Relaxed structures: Li3MnO4

The amount of F in Li3MnO4 was varied, by putting it in place of one O atom (site 1 of 3) in cells of 32 and 16 atoms. In each cell the atoms and the lattice relaxed.

Li3MnO4 (Pmn21), spin-polarized, relaxed in PBEsol (our DFT code):
{"group": "Pmn2_1", "cell": {"a": 6.253, "b": 5.376, "c": 4.918}, "sites": [["Li", "2a", 0, 0.1608, 0.9999], ["Li", "4b", 0.2476, 0.3293, 0.4989], ["Mn", "2a", 0, 0.8281, 0.4914], ["O", "2a", 0, 0.1271, 0.5977], ["O", "2a", 0, 0.8237, 0.1475], ["O", "4b", 0.2229, 0.6796, 0.6]]}

Li3MnO4 (Pmn21), spin-polarized, relaxed in r2SCAN (our DFT code):
{"group": "Pmn2_1", "cell": {"a": 6.25, "b": 5.371, "c": 4.916}, "sites": [["Li", "2a", 0, 0.1618, 0.9997], ["Li", "4b", 0.2476, 0.3296, 0.4988], ["Mn", "2a", 0, 0.8282, 0.4912], ["O", "2a", 0, 0.1273, 0.5979], ["O", "2a", 0, 0.8238, 0.1474], ["O", "4b", 0.2228, 0.6797, 0.6003]]}

Li3MnO4 (Pmn21), spin-polarized, relaxed in SOGGA (VASP):
{"group": "Pmn2_1", "cell": {"a": 6.251, "b": 5.376, "c": 4.908}, "sites": [["Li", "2a", 0, 0.1612, 0.0003], ["Li", "4b", 0.2474, 0.3294, 0.4991], ["Mn", "2a", 0, 0.8283, 0.4915], ["O", "2a", 0, 0.1277, 0.5979], ["O", "2a", 0, 0.8239, 0.1466], ["O", "4b", 0.2233, 0.6795, 0.6]]}

Li3MnO4 (Pmn21), spin-polarized, relaxed in r2SCAN+rVV10 (our DFT code):
{"group": "Pmn2_1", "cell": {"a": 6.229, "b": 5.352, "c": 4.89}, "sites": [["Li", "2a", 0, 0.163, 0], ["Li", "4b", 0.2475, 0.33, 0.4991], ["Mn", "2a", 0, 0.8285, 0.4913], ["O", "2a", 0, 0.1287, 0.5982], ["O", "2a", 0, 0.8243, 0.1457], ["O", "4b", 0.2236, 0.6794, 0.6005]]}

Li3MnO4 (Pmn21), spin-polarized, relaxed in PBEsol+U (SIESTA):
{"group": "Pmn2_1", "cell": {"a": 6.332, "b": 5.443, "c": 4.901}, "sites": [["Li", "2a", 0, 0.1614, 0.003], ["Li", "4b", 0.2471, 0.3293, 0.502], ["Mn", "2a", 0, 0.8284, 0.4919], ["O", "2a", 0, 0.1276, 0.596], ["O", "2a", 0, 0.8237, 0.1432], ["O", "4b", 0.223, 0.6795, 0.5982]]}

F substituting for O (site 1 of 3) in Li3MnO4 (Pmn21), 6.25% F, spin-polarized, relaxed in HSE06 (our DFT code):
32
Lattice="0 -5.4132 4.9289 0 5.4306 4.9479 -6.245 0.0087 4.9384" pbc="T T T"
O 0 -0.672 2.02
Mn 0 0.924 2.541
O 0 -4.453 4.24
O 0 0.945 4.223
O -1.753 -1.728 4.435
O -3.124 0.678 4.45
Li 0 -0.901 4.896
Li -1.585 1.805 4.944
Li -1.577 -3.627 4.968
Mn -3.127 -0.917 4.969
Li 0 4.584 4.984
O -3.097 -0.932 6.65
O -3.148 4.489 6.659
F 0 -0.878 6.841
O -1.385 -3.697 6.938
O -4.86 1.725 6.947
O -1.436 1.796 6.897
Li -3.132 -4.541 7.396
Li -4.663 -1.762 7.398
Li -1.558 -1.816 7.405
Li -3.113 0.881 7.405
Li -4.687 3.606 7.414
Li -1.582 3.659 7.408
Mn 0 1.128 7.502
O -4.492 -1.719 9.373
O -1.729 -1.697 9.376
O -3.121 0.686 9.389
O -4.516 3.725 9.385
Li -4.668 -3.618 9.906
Mn -3.119 -0.909 9.907
Li -4.66 1.814 9.882
O -4.809 1.804 11.835

F substituting for O (site 1 of 3) in Li3MnO4 (Pmn21), 6.25% F, spin-polarized, relaxed in PBEsol (our DFT code):
32
Lattice="0 -5.4047 4.9259 0 5.4114 4.9332 -6.2521 0.0034 4.9295" pbc="T T T"
O 0 -0.691 2.006
Mn 0 0.917 2.529
O 0 0.936 4.223
O 0 -4.466 4.251
O -1.744 -1.737 4.427
O -3.134 0.682 4.436
Li 0 -0.895 4.91
Li -1.59 1.784 4.919
Li -1.582 -3.623 4.97
Mn -3.131 -0.925 4.96
Li 0 4.543 4.961
O -3.104 -0.938 6.652
O -3.148 4.47 6.656
F 0 -0.874 6.833
O -1.397 -3.688 6.928
O -4.855 1.721 6.931
O -1.452 1.777 6.869
Li -3.133 -4.538 7.385
Li -4.671 -1.762 7.389
Li -1.547 -1.798 7.392
Li -3.119 0.87 7.389
Li -4.705 3.61 7.396
Li -1.581 3.646 7.392
Mn 0 1.175 7.508
O -4.508 -1.733 9.356
O -1.723 -1.718 9.359
O -3.118 0.685 9.366
O -4.529 3.69 9.362
Li -4.662 1.788 9.849
Li -4.67 -3.619 9.9
Mn -3.121 -0.922 9.89
O -4.801 1.78 11.799

F substituting for O (site 1 of 3) in Li3MnO4 (Pmn21), 6.25% F, spin-polarized, relaxed in r2SCAN (our DFT code):
32
Lattice="0 -5.4057 4.9082 0 5.4241 4.9282 -6.2422 0.0092 4.9182" pbc="T T T"
O 0 -0.686 2.008
Mn 0 0.921 2.53
O 0 -4.451 4.234
O 0 0.941 4.223
O -1.743 -1.729 4.415
O -3.124 0.694 4.429
Li -1.577 -3.618 4.944
Mn -3.126 -0.913 4.949
Li 0 -0.907 4.877
Li -1.585 1.806 4.919
Li 0 4.567 4.961
O -3.098 -0.927 6.641
O -3.144 4.488 6.651
F 0 -0.889 6.809
O -1.395 -3.686 6.906
O -4.848 1.729 6.916
O -1.443 1.795 6.864
Li -3.13 -4.526 7.363
Li -4.667 -1.763 7.37
Li -1.555 -1.811 7.373
Li -3.112 0.889 7.373
Li -4.687 3.604 7.383
Li -1.575 3.652 7.38
Mn 0 1.118 7.466
O -4.499 -1.72 9.334
O -1.717 -1.698 9.333
O -3.118 0.703 9.348
O -4.525 3.717 9.343
Li -4.657 1.815 9.837
Li -4.665 -3.609 9.862
Mn -3.116 -0.904 9.867
O -4.799 1.805 11.782

F substituting for O (site 1 of 3) in Li3MnO4 (Pmn21), 6.25% F, spin-polarized, relaxed in SOGGA (VASP):
32
Lattice="0 -5.403 4.9156 0 5.4097 4.9229 -6.2504 0.0034 4.9193" pbc="T T T"
O 0 -0.694 2.002
Mn 0 0.916 2.524
O 0 -4.466 4.246
O 0 0.935 4.22
O -1.741 -1.737 4.417
O -3.134 0.685 4.426
Mn -3.131 -0.923 4.949
Li 0 -0.898 4.896
Li -1.591 1.785 4.907
Li -1.583 -3.62 4.959
Li 0 4.539 4.952
O -3.103 -0.937 6.643
O -3.148 4.47 6.646
F 0 -0.875 6.818
O -1.398 -3.686 6.914
O -4.852 1.721 6.918
O -1.453 1.777 6.855
Li -3.131 -4.534 7.368
Li -4.672 -1.762 7.373
Li -1.546 -1.798 7.376
Li -3.119 0.872 7.372
Li -4.704 3.609 7.38
Li -1.579 3.645 7.377
Mn 0 1.17 7.49
O -4.509 -1.734 9.337
O -1.72 -1.718 9.34
O -3.116 0.689 9.345
O -4.531 3.688 9.343
Li -4.659 1.788 9.826
Li -4.668 -3.617 9.878
Mn -3.12 -0.92 9.869
O -4.797 1.78 11.774

F substituting for O (site 1 of 3) in Li3MnO4 (Pmn21), 6.25% F, spin-polarized, relaxed in r2SCAN+rVV10 (our DFT code):
32
Lattice="0 -5.3865 4.8812 0 5.4049 4.9012 -6.2211 0.0092 4.8912" pbc="T T T"
O 0 -0.691 1.997
Mn 0 0.916 2.516
O 0 -4.44 4.217
O 0 0.935 4.21
O -1.733 -1.726 4.391
O -3.113 0.699 4.403
Li 0 -0.909 4.848
Li -1.572 -3.604 4.914
Mn -3.116 -0.908 4.922
Li -1.581 1.803 4.889
Li 0 4.545 4.934
O -3.087 -0.921 6.613
O -3.134 4.475 6.623
F 0 -0.889 6.771
O -1.443 1.79 6.825
O -1.394 -3.671 6.867
O -4.827 1.725 6.877
Li -3.12 -4.504 7.321
Li -4.652 -1.759 7.329
Li -1.55 -1.805 7.331
Li -3.101 0.891 7.331
Li -4.671 3.591 7.341
Li -1.569 3.637 7.339
Mn 0 1.108 7.423
O -4.488 -1.716 9.282
O -1.706 -1.693 9.281
O -3.108 0.708 9.295
O -4.515 3.703 9.291
Li -4.649 -3.594 9.806
Mn -3.105 -0.898 9.813
Li -4.64 1.812 9.781
O -4.778 1.799 11.716

F substituting for O (site 1 of 3) in Li3MnO4 (Pmn21), 6.25% F, spin-polarized, relaxed in PBEsol+U (SIESTA):
32
Lattice="0 -5.4705 4.9054 0 5.4875 4.9236 -6.3266 0.0085 4.9145" pbc="T T T"
O 0 -0.703 2.027
Mn 0 0.929 2.528
O 0 0.954 4.24
O 0 -4.525 4.258
O -1.766 -1.756 4.42
O -3.172 0.699 4.427
Li -1.599 -3.665 4.938
Mn -3.17 -0.927 4.939
Li 0 -0.912 4.865
Li -1.615 1.818 4.893
Li 0 4.608 4.956
O -3.137 -0.938 6.649
O -3.19 4.541 6.658
F 0 -0.873 6.814
O -1.413 -3.73 6.916
O -4.913 1.749 6.926
O -1.472 1.819 6.858
Li -3.174 -4.583 7.339
Li -4.722 -1.78 7.35
Li -3.153 0.896 7.348
Li -1.564 -1.82 7.351
Li -4.762 3.659 7.36
Li -1.605 3.699 7.359
Mn 0 1.149 7.466
O -4.56 -1.748 9.335
O -1.74 -1.726 9.336
O -3.154 0.708 9.341
O -4.587 3.753 9.345
Li -4.712 1.827 9.808
Li -4.727 -3.657 9.853
Mn -3.157 -0.919 9.853
O -4.855 1.828 11.772

F substituting for O (site 1 of 3) in Li3MnO4 (Pmn21), 12.5% F, spin-polarized, relaxed in HSE06 (our DFT code):
16
Lattice="0 0.022 4.9405 0 5.4689 0.024 -6.2401 0 0" pbc="T T T"
Li -4.655 1.813 0.038
Li -1.585 1.813 0.038
Mn -3.12 4.543 0.041
Li 0 4.574 0.02
O -3.12 4.536 1.723
O -4.803 1.788 1.991
O -1.437 1.788 1.991
F 0 4.582 1.954
Li -3.12 0.886 2.461
Li -4.65 3.644 2.474
Li -1.59 3.644 2.474
Mn 0 1.117 2.592
O 0 0.968 4.281
O -3.12 0.691 4.444
O -4.5 3.76 4.45
O -1.74 3.76 4.45

F substituting for O (site 1 of 3) in Li3MnO4 (Pmn21), 12.5% F, spin-polarized, relaxed in PBEsol (our DFT code):
16
Lattice="0 0.01 4.9389 0 5.4435 0.0109 -6.2512 0 0" pbc="T T T"
Li -4.657 1.795 0.03
Li -1.594 1.795 0.03
Mn -3.126 4.512 0.029
Li 0 4.543 0.02
O -3.126 4.507 1.722
F 0 4.56 1.939
O -4.798 1.771 1.974
O -1.453 1.771 1.974
Li -3.126 0.871 2.457
Li -4.672 3.645 2.465
Li -1.579 3.645 2.465
Mn 0 1.161 2.605
O 0 0.935 4.285
O -3.126 0.685 4.435
O -4.518 3.712 4.438
O -1.733 3.712 4.438

F substituting for O (site 1 of 3) in Li3MnO4 (Pmn21), 12.5% F, spin-polarized, relaxed in r2SCAN (our DFT code):
16
Lattice="0 0.0226 4.9191 0 5.4592 0.0246 -6.2358 0 0" pbc="T T T"
Li -4.651 1.814 0.032
Li -1.585 1.814 0.032
Mn -3.118 4.538 0.043
Li 0 4.558 0.02
O -3.118 4.531 1.735
F 0 4.561 1.944
O -4.791 1.788 1.978
O -1.445 1.788 1.978
Li -3.118 0.891 2.45
Li -4.652 3.638 2.466
Li -1.584 3.638 2.466
Mn 0 1.107 2.575
O 0 0.962 4.274
O -3.118 0.708 4.423
O -4.508 3.749 4.43
O -1.728 3.749 4.43

F substituting for O (site 1 of 3) in Li3MnO4 (Pmn21), 12.5% F, spin-polarized, relaxed in SOGGA (VASP):
16
Lattice="0 0.0099 4.9289 0 5.4408 0.0107 -6.25 0 0" pbc="T T T"
Li -4.655 1.796 0.028
Li -1.595 1.796 0.028
Mn -3.125 4.511 0.028
Li 0 4.537 0.019
O -3.125 4.506 1.723
F 0 4.555 1.936
O -4.796 1.771 1.97
O -1.454 1.771 1.97
Li -3.125 0.872 2.451
Li -4.672 3.643 2.46
Li -1.578 3.643 2.46
Mn 0 1.156 2.598
O 0 0.933 4.28
O -3.125 0.688 4.425
O -4.519 3.709 4.429
O -1.731 3.709 4.429

F substituting for O (site 1 of 3) in Li3MnO4 (Pmn21), 12.5% F, spin-polarized, relaxed in r2SCAN+rVV10 (our DFT code):
16
Lattice="0 0.0217 4.8893 0 5.4427 0.0236 -6.2131 0 0" pbc="T T T"
Li -4.634 1.811 0.028
Li -1.579 1.811 0.028
Mn -3.107 4.526 0.042
O -3.107 4.52 1.734
F 0 4.545 1.932
O -4.769 1.783 1.965
O -1.444 1.783 1.965
Li -3.107 0.893 2.433
Li -4.638 3.626 2.449
Li -1.576 3.626 2.449
Mn 0 1.098 2.557
O 0 0.953 4.256
O -3.107 0.712 4.395
O -4.497 3.735 4.403
O -1.716 3.735 4.403
Li 0 4.561 4.908

F substituting for O (site 1 of 3) in Li3MnO4 (Pmn21), 12.5% F, spin-polarized, relaxed in PBEsol+U (SIESTA):
16
Lattice="0 0.0189 4.9216 0 5.5207 0.0203 -6.3237 0 0" pbc="T T T"
Li -4.709 1.825 0.02
Li -1.614 1.825 0.02
Mn -3.162 4.583 0.03
Li 0 4.602 0.022
O -3.162 4.584 1.741
O -4.851 1.811 1.982
O -1.473 1.811 1.982
F 0 4.63 1.962
Li -3.162 0.897 2.427
Li -4.721 3.692 2.447
Li -1.603 3.692 2.447
Mn 0 1.134 2.583
O 0 0.952 4.302
O -3.162 0.708 4.42
O -4.572 3.777 4.438
O -1.752 3.777 4.438
